Relaxed structures from a DFT study of SiCl4 adsorbed on Pt(111), with a quarter layer of O in fcc hollows (2×2)

They can include metastable forms and reference structures, such as a clean host or a free molecule. Learned potentials proposed many of the starting structures, and made any amorphous part.

A slab (Cl4O4Pt64Si), relaxed in r2SCAN+rVV10 with the first 32 atoms held:
73
Lattice="11.1024 0 0 -5.5512 9.615 0 0 0 29" pbc="T T F"
Pt 0 1.603 5
Pt 2.776 1.603 5
Pt 5.551 1.603 5
Pt 8.327 1.603 5
Pt -1.388 4.006 5
Pt 1.388 4.006 5
Pt 4.163 4.006 5
Pt 6.939 4.006 5
Pt -2.776 6.41 5
Pt 0 6.41 5
Pt 2.776 6.41 5
Pt 5.551 6.41 5
Pt -4.163 8.814 5
Pt -1.388 8.814 5
Pt 1.388 8.814 5
Pt 4.163 8.814 5
Pt 1.388 0.801 7.266
Pt 4.163 0.801 7.266
Pt 6.939 0.801 7.266
Pt 9.715 0.801 7.266
Pt 0 3.205 7.266
Pt 2.776 3.205 7.266
Pt 5.551 3.205 7.266
Pt 8.327 3.205 7.266
Pt -1.388 5.609 7.266
Pt 1.388 5.609 7.266
Pt 4.163 5.609 7.266
Pt 6.939 5.609 7.266
Pt -2.776 8.012 7.266
Pt 0 8.012 7.266
Pt 2.776 8.012 7.266
Pt 5.551 8.012 7.266
Pt -1.344 2.392 9.524
Pt 4.221 2.368 9.492
Pt -2.724 4.773 9.536
Pt 0.034 4.785 9.493
Pt 2.814 4.786 9.486
Pt 5.611 4.775 9.492
Pt -4.139 7.188 9.487
Pt 1.424 7.193 9.493
Pt -5.529 9.602 9.494
Pt -2.743 9.605 9.487
Pt 0.055 9.588 9.536
Pt 2.808 9.584 9.523
Pt 1.44 2.392 9.647
Pt 6.997 2.37 9.63
Pt -1.397 7.217 9.552
Pt 4.2 7.172 9.648
Pt 4.266 3.947 11.729
Pt -4.095 8.774 11.743
Pt 2.815 1.574 11.839
Pt -1.263 3.968 11.835
Pt 1.514 3.952 11.842
Pt 2.887 6.329 11.843
Pt -2.671 6.413 11.82
Pt 0.027 6.395 11.759
Pt 5.596 6.39 11.839
Pt -1.337 8.722 11.82
Pt 1.484 8.725 11.835
Pt 0.139 1.58 11.855
Pt 5.687 1.592 11.883
Pt 8.366 1.581 11.868
Pt 7.016 3.895 11.882
Pt 4.253 8.705 11.855
O 9.814 0.745 13
O 4.245 0.76 12.997
O 7.017 5.559 12.997
O 1.889 5.321 13.453
Cl -0.778 4.102 14.158
Si 0.54 6.096 14.203
Cl 1.61 8.246 14.156
Cl -1.29 7.155 14.664
Cl 1.151 5.747 16.145

A slab (Cl4O4Pt64Si), relaxed in r2SCAN+rVV10 with the first 32 atoms held:
73
Lattice="11.1024 0 0 -5.5512 9.615 0 0 0 29" pbc="T T F"
Pt 0 1.603 5
Pt 2.776 1.603 5
Pt 5.551 1.603 5
Pt 8.327 1.603 5
Pt -1.388 4.006 5
Pt 1.388 4.006 5
Pt 4.163 4.006 5
Pt 6.939 4.006 5
Pt -2.776 6.41 5
Pt 0 6.41 5
Pt 2.776 6.41 5
Pt 5.551 6.41 5
Pt -4.163 8.814 5
Pt -1.388 8.814 5
Pt 1.388 8.814 5
Pt 4.163 8.814 5
Pt 1.388 0.801 7.266
Pt 4.163 0.801 7.266
Pt 6.939 0.801 7.266
Pt 9.715 0.801 7.266
Pt 0 3.205 7.266
Pt 2.776 3.205 7.266
Pt 5.551 3.205 7.266
Pt 8.327 3.205 7.266
Pt -1.388 5.609 7.266
Pt 1.388 5.609 7.266
Pt 4.163 5.609 7.266
Pt 6.939 5.609 7.266
Pt -2.776 8.012 7.266
Pt 0 8.012 7.266
Pt 2.776 8.012 7.266
Pt 5.551 8.012 7.266
Pt -1.358 2.401 9.509
Pt 4.216 2.376 9.484
Pt 0.028 4.78 9.478
Pt 2.813 4.79 9.485
Pt 5.612 4.784 9.489
Pt -4.118 7.178 9.523
Pt 1.432 7.194 9.485
Pt -5.537 9.598 9.492
Pt -2.755 9.61 9.478
Pt 0.056 9.6 9.509
Pt 2.806 9.583 9.529
Pt 1.431 2.395 9.643
Pt 7 2.378 9.621
Pt -2.726 4.815 9.594
Pt -1.386 7.227 9.55
Pt 4.199 7.178 9.649
Pt 4.259 3.949 11.725
Pt 0.055 6.369 11.721
Pt -4.11 8.788 11.739
Pt 0.123 1.581 11.841
Pt 2.799 1.587 11.83
Pt -1.275 3.954 11.822
Pt 1.521 3.957 11.843
Pt 5.571 6.39 11.829
Pt 1.475 8.723 11.824
Pt -1.316 8.765 11.758
Pt 5.677 1.597 11.865
Pt 8.357 1.571 11.867
Pt 7.002 3.876 11.87
Pt 2.879 6.325 11.864
Pt 4.239 8.7 11.875
Pt -2.629 6.461 11.998
O 9.806 0.745 13.004
O 4.235 0.781 12.984
O 6.962 5.525 12.977
O 1.931 5.285 13.528
Cl -0.793 4.063 14.137
Si 0.5 6.044 14.054
Cl 1.366 8.264 14.144
Cl -1.723 7.087 14.292
Cl 0.724 5.949 16.105

A slab (Cl4O4Pt64Si), relaxed in r2SCAN+rVV10 with the first 32 atoms held:
73
Lattice="11.1024 0 0 -5.5512 9.615 0 0 0 29" pbc="T T F"
Pt 0 1.603 5
Pt 2.776 1.603 5
Pt 5.551 1.603 5
Pt 8.327 1.603 5
Pt -1.388 4.006 5
Pt 1.388 4.006 5
Pt 4.163 4.006 5
Pt 6.939 4.006 5
Pt -2.776 6.41 5
Pt 0 6.41 5
Pt 2.776 6.41 5
Pt 5.551 6.41 5
Pt -4.163 8.814 5
Pt -1.388 8.814 5
Pt 1.388 8.814 5
Pt 4.163 8.814 5
Pt 1.388 0.801 7.266
Pt 4.163 0.801 7.266
Pt 6.939 0.801 7.266
Pt 9.715 0.801 7.266
Pt 0 3.205 7.266
Pt 2.776 3.205 7.266
Pt 5.551 3.205 7.266
Pt 8.327 3.205 7.266
Pt -1.388 5.609 7.266
Pt 1.388 5.609 7.266
Pt 4.163 5.609 7.266
Pt 6.939 5.609 7.266
Pt -2.776 8.012 7.266
Pt 0 8.012 7.266
Pt 2.776 8.012 7.266
Pt 5.551 8.012 7.266
Pt -1.345 2.374 9.501
Pt 4.206 2.372 9.502
Pt -2.741 4.787 9.512
Pt 0.046 4.783 9.501
Pt 2.809 4.783 9.508
Pt 5.598 4.78 9.497
Pt -4.117 7.183 9.497
Pt 1.427 7.183 9.497
Pt -5.515 9.596 9.508
Pt -2.728 9.592 9.502
Pt 0.033 9.595 9.513
Pt 2.819 9.593 9.498
Pt 1.434 2.375 9.619
Pt 6.985 2.376 9.619
Pt -1.342 7.184 9.619
Pt 4.209 7.184 9.607
Pt -1.324 3.967 11.736
Pt 4.227 3.969 11.738
Pt -4.101 8.774 11.737
Pt 1.453 8.774 11.738
Pt 2.884 6.406 11.849
Pt 5.561 6.403 11.832
Pt 0.111 1.599 11.874
Pt 2.784 1.596 11.858
Pt 5.662 1.599 11.875
Pt 8.335 1.595 11.854
Pt 1.444 3.907 11.873
Pt 6.996 3.907 11.871
Pt -2.664 6.408 11.873
Pt 0.008 6.404 11.854
Pt -1.331 8.717 11.876
Pt 4.219 8.718 11.853
O 4.223 0.765 13.004
O 9.774 0.76 12.997
O 1.45 5.572 12.994
O 6.996 5.573 12.993
Cl 4.223 5.134 15.102
Cl 2.545 7.996 15.165
Cl 5.859 8.021 15.154
Si 4.211 7.036 15.804
Cl 4.217 6.992 17.823

A slab (Cl4O4Pt64Si), relaxed in r2SCAN+rVV10 with the first 32 atoms held:
73
Lattice="11.1024 0 0 -5.5512 9.615 0 0 0 29" pbc="T T F"
Pt 0 1.603 5
Pt 2.776 1.603 5
Pt 5.551 1.603 5
Pt 8.327 1.603 5
Pt -1.388 4.006 5
Pt 1.388 4.006 5
Pt 4.163 4.006 5
Pt 6.939 4.006 5
Pt -2.776 6.41 5
Pt 0 6.41 5
Pt 2.776 6.41 5
Pt 5.551 6.41 5
Pt -4.163 8.814 5
Pt -1.388 8.814 5
Pt 1.388 8.814 5
Pt 4.163 8.814 5
Pt 1.388 0.801 7.266
Pt 4.163 0.801 7.266
Pt 6.939 0.801 7.266
Pt 9.715 0.801 7.266
Pt 0 3.205 7.266
Pt 2.776 3.205 7.266
Pt 5.551 3.205 7.266
Pt 8.327 3.205 7.266
Pt -1.388 5.609 7.266
Pt 1.388 5.609 7.266
Pt 4.163 5.609 7.266
Pt 6.939 5.609 7.266
Pt -2.776 8.012 7.266
Pt 0 8.012 7.266
Pt 2.776 8.012 7.266
Pt 5.551 8.012 7.266
Pt -1.344 2.379 9.504
Pt 4.206 2.376 9.501
Pt -2.738 4.786 9.514
Pt 0.042 4.781 9.503
Pt 2.809 4.789 9.508
Pt 5.597 4.786 9.497
Pt -4.121 7.183 9.498
Pt 1.432 7.182 9.497
Pt -5.517 9.595 9.509
Pt -2.729 9.592 9.501
Pt 0.035 9.594 9.511
Pt 2.823 9.592 9.497
Pt 1.437 2.372 9.614
Pt 6.982 2.376 9.616
Pt -1.345 7.189 9.614
Pt 4.212 7.187 9.615
Pt 4.227 3.971 11.735
Pt -4.098 8.777 11.736
Pt 1.453 8.776 11.735
Pt 8.331 1.593 11.843
Pt -1.32 3.97 11.764
Pt 0.008 6.412 11.837
Pt 0.116 1.597 11.867
Pt 2.788 1.595 11.857
Pt 5.659 1.599 11.871
Pt 1.452 3.906 11.859
Pt 6.989 3.91 11.86
Pt -2.665 6.414 11.867
Pt 2.893 6.413 11.864
Pt 5.563 6.406 11.852
Pt -1.33 8.721 11.874
Pt 4.222 8.72 11.87
O 4.225 0.766 13.007
O 9.774 0.77 12.996
O 1.451 5.575 12.978
O 7.003 5.571 12.996
Cl -1.638 3.788 14.672
Cl -0.221 6.666 15.495
Cl 1.526 3.824 15.642
Si -0.277 4.69 15.904
Cl -0.893 4.413 17.808

A slab (Cl4O4Pt64Si), relaxed in r2SCAN+rVV10 with the first 32 atoms held:
73
Lattice="11.1024 0 0 -5.5512 9.615 0 0 0 29" pbc="T T F"
Pt 0 1.603 5
Pt 2.776 1.603 5
Pt 5.551 1.603 5
Pt 8.327 1.603 5
Pt -1.388 4.006 5
Pt 1.388 4.006 5
Pt 4.163 4.006 5
Pt 6.939 4.006 5
Pt -2.776 6.41 5
Pt 0 6.41 5
Pt 2.776 6.41 5
Pt 5.551 6.41 5
Pt -4.163 8.814 5
Pt -1.388 8.814 5
Pt 1.388 8.814 5
Pt 4.163 8.814 5
Pt 1.388 0.801 7.266
Pt 4.163 0.801 7.266
Pt 6.939 0.801 7.266
Pt 9.715 0.801 7.266
Pt 0 3.205 7.266
Pt 2.776 3.205 7.266
Pt 5.551 3.205 7.266
Pt 8.327 3.205 7.266
Pt -1.388 5.609 7.266
Pt 1.388 5.609 7.266
Pt 4.163 5.609 7.266
Pt 6.939 5.609 7.266
Pt -2.776 8.012 7.266
Pt 0 8.012 7.266
Pt 2.776 8.012 7.266
Pt 5.551 8.012 7.266
Pt -1.35 2.409 9.516
Pt 4.204 2.393 9.503
Pt -2.738 4.789 9.513
Pt 2.805 4.799 9.486
Pt 5.557 4.781 9.541
Pt -4.123 7.179 9.492
Pt 1.397 7.199 9.496
Pt -5.523 9.61 9.508
Pt -2.735 9.59 9.479
Pt 0.033 9.611 9.502
Pt 2.816 9.61 9.489
Pt 1.424 2.355 9.576
Pt 6.979 2.392 9.611
Pt 0.048 4.781 9.584
Pt -1.362 7.195 9.623
Pt 4.24 7.229 9.562
Pt 2.8 6.441 11.733
Pt -4.128 8.793 11.743
Pt 1.456 8.821 11.747
Pt 0.117 1.629 11.835
Pt 2.772 1.572 11.764
Pt 8.322 1.619 11.844
Pt -1.349 3.998 11.849
Pt 1.418 4.079 11.815
Pt 4.238 4.052 11.791
Pt -2.695 6.442 11.82
Pt -1.344 8.744 11.822
Pt 5.649 1.622 11.869
Pt 6.979 3.941 11.864
Pt 0.069 6.445 11.906
Pt 5.529 6.472 11.863
Pt 4.194 8.736 11.872
O 4.213 0.782 12.979
O 9.779 0.803 12.981
O 6.98 5.605 12.983
Cl 2.853 3.939 13.784
O 0.355 6.414 13.905
Cl -1.405 3.968 14.409
Si -0.652 5.86 14.988
Cl -2.269 7.037 15.33
Cl 0.304 5.516 16.733

A slab (Cl4O4Pt64Si), relaxed in rev-vdW-DF2 with the first 32 atoms held:
73
Lattice="11.1835 0 0 -5.5917 9.6852 0 0 0 29.2117" pbc="T T F"
Pt 0 1.615 5.037
Pt 2.796 1.615 5.037
Pt 5.591 1.615 5.037
Pt 8.388 1.615 5.037
Pt -1.398 4.035 5.037
Pt 1.398 4.035 5.037
Pt 4.193 4.035 5.037
Pt 6.99 4.035 5.037
Pt -2.796 6.457 5.037
Pt 0 6.457 5.037
Pt 2.796 6.457 5.037
Pt 5.592 6.457 5.037
Pt -4.193 8.878 5.037
Pt -1.398 8.878 5.037
Pt 1.398 8.878 5.037
Pt 4.193 8.878 5.037
Pt 1.398 0.807 7.319
Pt 4.193 0.807 7.319
Pt 6.99 0.807 7.319
Pt 9.786 0.807 7.319
Pt 0 3.228 7.319
Pt 2.796 3.228 7.319
Pt 5.592 3.228 7.319
Pt 8.388 3.228 7.319
Pt -1.398 5.65 7.319
Pt 1.398 5.65 7.319
Pt 4.193 5.65 7.319
Pt 6.99 5.65 7.319
Pt -2.796 8.07 7.319
Pt 0 8.07 7.319
Pt 2.796 8.07 7.319
Pt 5.592 8.07 7.319
Pt -1.363 2.413 9.589
Pt 4.242 2.39 9.559
Pt -2.751 4.814 9.602
Pt 0.028 4.825 9.561
Pt 2.825 4.825 9.555
Pt 5.643 4.816 9.559
Pt -4.177 7.243 9.555
Pt 1.427 7.249 9.561
Pt -1.413 7.273 9.618
Pt -5.577 9.677 9.562
Pt -2.77 9.68 9.555
Pt 0.047 9.661 9.602
Pt 2.82 9.659 9.59
Pt 1.441 2.413 9.711
Pt 7.038 2.393 9.695
Pt 4.222 7.23 9.712
Pt 4.281 3.985 11.806
Pt 0.016 6.447 11.841
Pt -4.139 8.846 11.822
Pt 0.127 1.6 11.935
Pt 2.822 1.593 11.922
Pt 8.413 1.599 11.945
Pt -1.284 4.008 11.914
Pt 1.51 3.989 11.925
Pt 2.892 6.382 11.926
Pt 5.623 6.444 11.922
Pt -2.705 6.466 11.902
Pt -1.361 8.794 11.902
Pt 1.479 8.793 11.914
Pt 4.269 8.775 11.935
Pt 5.714 1.609 11.959
Pt 7.055 3.932 11.959
O 4.265 0.776 13.092
O 9.872 0.757 13.091
O 7.052 5.603 13.092
O 1.903 5.357 13.556
Cl -0.796 4.14 14.253
Si 0.532 6.148 14.289
Cl 1.608 8.305 14.252
Cl -1.314 7.215 14.753
Cl 1.14 5.8 16.249

A slab (Cl4O4Pt64Si), relaxed in vdW-DF2 with the first 32 atoms held:
73
Lattice="11.6431 0 0 -5.8215 10.0832 0 0 0 30.4123" pbc="T T F"
Pt 0 1.681 5.244
Pt 2.911 1.681 5.244
Pt 5.821 1.681 5.244
Pt 8.732 1.681 5.244
Pt -1.456 4.201 5.244
Pt 1.456 4.201 5.244
Pt 4.366 4.201 5.244
Pt 7.277 4.201 5.244
Pt -2.911 6.722 5.244
Pt 0 6.722 5.244
Pt 2.911 6.722 5.244
Pt 5.821 6.722 5.244
Pt -4.366 9.243 5.244
Pt -1.456 9.243 5.244
Pt 1.456 9.243 5.244
Pt 4.366 9.243 5.244
Pt 1.456 0.84 7.62
Pt 4.366 0.84 7.62
Pt 7.277 0.84 7.62
Pt 10.188 0.84 7.62
Pt 0 3.361 7.62
Pt 2.911 3.361 7.62
Pt 5.821 3.361 7.62
Pt 8.732 3.361 7.62
Pt -1.456 5.882 7.62
Pt 1.456 5.882 7.62
Pt 4.366 5.882 7.62
Pt 7.277 5.882 7.62
Pt -2.911 8.402 7.62
Pt 0 8.402 7.62
Pt 2.911 8.402 7.62
Pt 5.821 8.402 7.62
Pt 2.936 5.031 9.924
Pt -1.419 2.492 9.952
Pt 1.5 2.452 10.018
Pt 4.398 2.489 9.957
Pt -2.886 5.011 9.97
Pt 0.02 5.037 9.968
Pt 5.859 5.029 9.96
Pt -4.331 7.535 9.954
Pt 1.456 7.572 10.036
Pt 4.43 7.557 10.025
Pt 2.932 10.046 9.981
Pt -5.808 10.069 9.967
Pt -2.866 10.052 9.958
Pt 0.038 10.064 9.997
Pt 7.302 2.496 10.051
Pt -1.424 7.543 10.099
Pt -1.402 4.129 12.34
Pt 1.541 4.185 12.326
Pt 4.405 4.173 12.319
Pt 2.947 6.623 12.34
Pt -4.346 9.22 12.299
Pt 8.702 1.703 12.402
Pt -2.817 6.743 12.384
Pt -1.44 9.119 12.415
Pt 1.529 9.163 12.45
Pt 0.184 1.732 12.466
Pt 2.873 1.735 12.462
Pt 5.934 1.705 12.452
Pt 7.3 4.063 12.462
Pt 0.076 6.609 12.485
Pt 5.737 6.721 12.471
Pt 4.418 9.074 12.455
O 10.264 0.816 13.445
O 4.406 0.804 13.505
O 7.314 5.838 13.499
O 0.341 6.396 14.533
Cl 1.589 9.432 14.795
Cl -1.558 4.098 15.312
Si -0.667 5.992 15.712
Cl -2.231 7.323 15.994
Cl 0.378 5.792 17.469

A slab (Cl4O4Pt64Si), relaxed in rev-vdW-DF2 with the first 32 atoms held:
73
Lattice="11.1835 0 0 -5.5917 9.6852 0 0 0 29.2117" pbc="T T F"
Pt 0 1.615 5.037
Pt 2.796 1.615 5.037
Pt 5.591 1.615 5.037
Pt 8.388 1.615 5.037
Pt -1.398 4.035 5.037
Pt 1.398 4.035 5.037
Pt 4.193 4.035 5.037
Pt 6.99 4.035 5.037
Pt -2.796 6.457 5.037
Pt 0 6.457 5.037
Pt 2.796 6.457 5.037
Pt 5.592 6.457 5.037
Pt -4.193 8.878 5.037
Pt -1.398 8.878 5.037
Pt 1.398 8.878 5.037
Pt 4.193 8.878 5.037
Pt 1.398 0.807 7.319
Pt 4.193 0.807 7.319
Pt 6.99 0.807 7.319
Pt 9.786 0.807 7.319
Pt 0 3.228 7.319
Pt 2.796 3.228 7.319
Pt 5.592 3.228 7.319
Pt 8.388 3.228 7.319
Pt -1.398 5.65 7.319
Pt 1.398 5.65 7.319
Pt 4.193 5.65 7.319
Pt 6.99 5.65 7.319
Pt -2.796 8.07 7.319
Pt 0 8.07 7.319
Pt 2.796 8.07 7.319
Pt 5.592 8.07 7.319
Pt -2.762 9.663 9.547
Pt -1.368 2.426 9.582
Pt 1.427 2.379 9.643
Pt 4.227 2.413 9.571
Pt -2.764 4.825 9.581
Pt 0.04 4.821 9.648
Pt 2.818 4.835 9.555
Pt 5.595 4.82 9.605
Pt -4.161 7.235 9.558
Pt 1.402 7.252 9.565
Pt 4.26 7.282 9.629
Pt -5.571 9.682 9.574
Pt 0.025 9.683 9.569
Pt 2.829 9.682 9.557
Pt 7.022 2.411 9.679
Pt -1.376 7.249 9.688
Pt 2.784 1.587 11.848
Pt 2.812 6.487 11.817
Pt -4.166 8.86 11.821
Pt 1.453 8.88 11.824
Pt 0.107 1.641 11.914
Pt 5.681 1.633 11.949
Pt 8.376 1.631 11.924
Pt -1.361 4.03 11.927
Pt 7.022 3.971 11.943
Pt 1.424 4.101 11.9
Pt 4.256 4.078 11.872
Pt -2.726 6.49 11.899
Pt 5.561 6.517 11.94
Pt -1.365 8.811 11.905
Pt 4.216 8.802 11.95
Pt 0.056 6.488 11.989
O 4.238 0.79 13.075
O 9.842 0.808 13.075
O 7.021 5.645 13.076
Cl 2.876 3.995 13.887
O 0.336 6.465 14.007
Cl -1.417 3.981 14.517
Si -0.664 5.887 15.103
Cl -2.299 7.05 15.486
Cl 0.331 5.533 16.841

A slab (Cl4O4Pt64Si), relaxed in vdW-DF2 with the first 32 atoms held:
73
Lattice="11.6431 0 0 -5.8215 10.0832 0 0 0 30.4123" pbc="T T F"
Pt 0 1.681 5.244
Pt 2.911 1.681 5.244
Pt 5.821 1.681 5.244
Pt 8.732 1.681 5.244
Pt -1.456 4.201 5.244
Pt 1.456 4.201 5.244
Pt 4.366 4.201 5.244
Pt 7.277 4.201 5.244
Pt -2.911 6.722 5.244
Pt 0 6.722 5.244
Pt 2.911 6.722 5.244
Pt 5.821 6.722 5.244
Pt -4.366 9.243 5.244
Pt -1.456 9.243 5.244
Pt 1.456 9.243 5.244
Pt 4.366 9.243 5.244
Pt 1.456 0.84 7.62
Pt 4.366 0.84 7.62
Pt 7.277 0.84 7.62
Pt 10.188 0.84 7.62
Pt 0 3.361 7.62
Pt 2.911 3.361 7.62
Pt 5.821 3.361 7.62
Pt 8.732 3.361 7.62
Pt -1.456 5.882 7.62
Pt 1.456 5.882 7.62
Pt 4.366 5.882 7.62
Pt 7.277 5.882 7.62
Pt -2.911 8.402 7.62
Pt 0 8.402 7.62
Pt 2.911 8.402 7.62
Pt 5.821 8.402 7.62
Pt 2.943 5.037 9.939
Pt -2.878 10.055 9.931
Pt 0.011 0.002 9.968
Pt 5.84 0.014 9.959
Pt 8.763 0.011 9.956
Pt -1.431 2.527 9.968
Pt 1.483 2.478 10.027
Pt 4.402 2.515 9.972
Pt -2.894 5.026 9.966
Pt 0.053 5.026 10.041
Pt 5.815 5.017 10.034
Pt -4.342 7.522 9.951
Pt 1.446 7.564 9.951
Pt 4.438 7.591 10.012
Pt 7.309 2.522 10.074
Pt -1.43 7.539 10.092
Pt 2.861 1.649 12.314
Pt 2.907 6.791 12.273
Pt -4.377 9.217 12.297
Pt 1.499 9.288 12.307
Pt 0.144 1.745 12.425
Pt -1.439 4.196 12.369
Pt 1.458 4.304 12.369
Pt 4.466 4.296 12.369
Pt -2.825 6.785 12.389
Pt -1.421 9.14 12.403
Pt 5.946 1.743 12.498
Pt 8.681 1.752 12.476
Pt 7.318 4.113 12.508
Pt 0.05 6.752 12.508
Pt 5.719 6.842 12.528
Pt 4.348 9.149 12.495
O 4.397 0.826 13.484
O 10.249 0.875 13.506
O 7.306 5.914 13.509
Cl 3.004 4.127 14.426
O 0.354 6.73 14.566
Cl -1.36 4.264 15.358
Si -0.6 6.212 15.749
Cl -2.256 7.418 16.074
Cl 0.492 6.077 17.485
